Relaxed surfaces of BiTaNa6O8 (P2)

Miller indices refer to the conventional cell with roughly a = 5.8 Å, b = 6.7 Å, c = 5.5 Å, beta = 109.6°. A slab's termination, or an adsorbate's site, needn't be the most stable one. Unless it was free, the lattice is the bulk crystal's, which may come from another functional.

A (10-1) slab (3 Bi, 18 Na, 24 O and 3 Ta atoms), relaxed in r2SCAN with the first 16 atoms held:
48
Lattice="6.5373 0 0 0 6.6249 0 0 0 26.9869" pbc="T T F"
O 1.539 5.949 12.081
O 4.553 2.334 12.319
Bi 3.051 0.926 12.384
Na 6.32 0.851 12.384
O 1.549 2.334 12.449
Na 6.32 4.02 12.384
Na 3.051 4.121 12.384
O 4.563 5.949 12.686
O 3.106 0.649 14.493
O 5.981 4.424 14.61
Na 4.576 2.508 14.699
Na 1.308 2.557 14.699
Ta 4.576 5.671 14.699
Na 1.308 5.8 14.699
O 3.171 4.424 14.789
O 6.047 0.649 14.906
O 1.364 2.261 7.541
O 5.1 6.048 7.492
Na 6.474 4.171 7.642
Na 3.211 0.856 7.696
Na 3.267 4.094 7.658
O 4.949 2.399 7.828
Bi 6.404 0.928 7.876
O 1.498 5.959 8.085
O 0.044 0.693 9.931
O 2.932 4.408 9.954
Na 1.513 2.515 10.07
Na 4.739 2.639 10.081
Ta 1.532 5.666 10.057
Na 4.791 5.809 10.098
O 0.116 4.43 10.151
O 2.985 0.651 10.268
O 4.588 5.955 16.693
Na 2.835 0.848 16.94
Bi 6.061 0.941 17.032
O 1.065 2.306 16.971
Na 2.879 3.968 17.003
Na 6.099 4.119 17.007
O 4.576 2.365 17.111
O 1.134 5.852 17.266
O 6.113 0.651 19.065
O 2.612 4.303 19.221
Ta 1.247 5.598 19.185
Na 4.586 2.826 19.417
Na 1.206 2.374 19.541
O 6.334 4.499 19.724
Na 4.384 5.896 19.744
O 2.234 0.346 19.96

A (011) slab (3 Bi, 18 Na, 24 O and 3 Ta atoms), relaxed in r2SCAN with the first 16 atoms held:
48
Lattice="5.7968 0 0 1.8649 8.436 0 0 0 26.3233" pbc="T T F"
O 5.584 3.291 11.551
Na 1.033 1.322 11.67
Na 4.864 5.555 11.682
O 3.948 7.722 12.029
Na 1.966 6.743 12.618
O 2.977 4.52 12.714
Bi 3.932 2.696 12.754
O 4.6 0.578 12.854
O 2.28 1.666 13.613
Ta 4.864 8.04 13.641
O 5.781 6.398 13.708
Na 1.033 3.977 13.763
O 4.887 3.083 14.537
Na 3.932 5.205 14.732
Na 5.898 1.021 14.758
O 3.264 7.501 14.772
Na 4.724 0.329 7.504
O 1.504 6.463 7.489
Na 2.673 4.471 7.62
O 3.923 2.523 7.936
O 4.838 7.778 8.613
Na 2.071 1.54 8.707
O 6.485 3.841 8.795
Bi 5.828 5.982 8.773
O 4.132 4.94 9.424
O 5.798 1.174 9.514
Ta 4.897 2.829 9.491
Na 2.878 7.207 9.579
O 6.76 6.346 10.529
O 3.29 2.313 10.635
Na 3.946 0.026 10.678
Na 1.944 4.25 10.723
O 3.702 0.061 15.637
Na 6.81 6.552 15.73
Na 2.965 2.27 15.756
O 2.037 4.44 15.917
Na 5.87 3.561 16.837
O 1.106 1.267 16.891
Bi 3.934 7.87 16.93
O 4.61 5.781 17.005
Ta 2.863 4.757 17.544
Na 4.866 0.823 17.719
O 2.267 6.789 17.665
O 3.872 3.176 17.751
O 4.949 8.289 18.641
O 1.539 4.348 18.772
Na 2.21 2.031 18.897
Na 6.099 6.28 18.869

A (010) slab (2 Bi, 12 Na, 16 O and 2 Ta atoms), relaxed in r2SCAN with the first 16 atoms held:
32
Lattice="5.5457 0 0 -1.9493 5.4592 0 0 0 26.6867" pbc="T T F"
O 3.754 1.114 10.704
O -0.158 4.345 10.704
Na 1.798 2.73 10.906
Bi 0 0 10.981
O 0.772 1.29 12.389
O 2.825 4.169 12.389
Na 2.773 0 12.563
Na -0.975 2.73 12.612
Na 1.798 2.73 14.075
Na 0 0 14.176
O 3.471 1.222 14.479
O 0.125 4.237 14.479
Ta 2.773 0 15.727
Na -0.975 2.73 15.855
O 1.085 1.096 16.004
O 2.512 4.363 16.004
Na 0 0 7.598
Na 1.798 2.73 7.795
O 3.484 1.222 7.862
O 0.112 4.237 7.862
Ta 2.773 0 9.083
Na -0.975 2.73 9.227
O 1.076 1.111 9.327
O 2.52 4.348 9.327
O 3.736 1.124 17.322
O -0.139 4.335 17.322
Bi 0 0 17.642
Na 1.798 2.73 17.558
O 0.787 1.295 18.98
Na -0.975 2.73 19.01
O 2.809 4.164 18.98
Na 2.773 0 19.17

A (021) slab (4 Bi, 24 Na, 32 O and 4 Ta atoms), relaxed in r2SCAN with the first 25 atoms held:
64
Lattice="5.7968 0 0 -2.0669 12.3693 0 0 0 26.9165" pbc="T T F"
O 1.849 7.22 11.392
O 2.533 9.971 11.453
Ta 0.932 8.791 11.873
Na 4.864 2.686 11.999
Na 0 5.755 11.962
Bi 1.865 12.003 12.062
O 0.213 10.746 12.531
O 2.977 1.368 12.629
O -0.668 7.908 12.762
O 3.948 4.615 13.045
Na 1.966 3.496 13.276
Na 1.033 0.507 13.439
Na 2.898 6.655 13.381
Na 3.831 9.758 13.397
O 1.652 8.552 13.922
O 2.82 11.777 13.872
O -0.016 2.81 14.189
O 0.668 5.561 14.251
Ta 4.864 4.381 14.67
Na 3.932 1.345 14.76
Na 0.932 10.645 14.796
Bi 0 7.592 14.859
O 4.145 6.336 15.328
O -0.955 9.326 15.426
O 3.264 3.498 15.559
O 3.679 1.141 7.514
Na 1.732 0.192 7.792
Na 2.604 3.115 7.788
O 1.395 4.951 8.311
O 3.562 11.658 8.535
O 0.552 2.039 8.654
Ta 4.731 0.856 8.99
Na 0.767 7.01 9.166
Na 1.857 10.272 9.226
Bi -0.049 4.044 9.379
O 4.034 2.892 9.699
O 4.775 5.807 9.847
O 1.104 12.31 9.957
O 0.089 9.006 10.191
Na -1.054 11.07 10.517
Na 2.865 4.904 10.644
Na 1.87 1.763 10.654
Na 3.942 7.844 10.7
O 5.521 0.608 11.063
O 0.922 3.806 11.137
O 2.075 0.24 15.636
Na 1.141 2.35 16.147
Na 2.78 8.597 16.136
Na 3.832 11.512 16.19
Na 1.978 5.34 16.334
O -0.158 4.16 16.655
O 0.884 7.412 16.704
O 1.859 10.789 16.933
O 4.68 1.094 17.029
Ta 0.845 12.365 17.271
Na -0.907 6.091 17.579
Na 0.16 9.419 17.617
Bi 4.111 3.097 17.743
O 2.399 1.807 18.12
O 3.113 4.795 18.253
O -0.474 11.512 18.263
Na 0.329 0.819 19.002
Na 1.411 3.708 19.222
O 5.215 2.809 19.39
